Relaxed surfaces of TmP (Fm-3m)

Miller indices refer to the conventional cell with roughly a = 5.6 Å. A slab's termination, or an adsorbate's site, needn't be the most stable one. Unless it was free, the lattice is the bulk crystal's, which may come from another functional.

A (100) slab (6 P and 6 Tm atoms), relaxed in r2SCAN:
12
Lattice="3.9427 0 0 0 3.9427 0 0 0 29.2397" pbc="T T F"
P 1.971 1.971 7.601
Tm 0 0 7.749
P 0 0 10.449
Tm 1.971 1.971 10.427
Tm 0 0 13.234
P 1.971 1.971 13.218
P 0 0 16.022
Tm 1.971 1.971 16.006
Tm 0 0 18.813
P 1.971 1.971 18.79
Tm 1.971 1.971 21.491
P 0 0 21.639
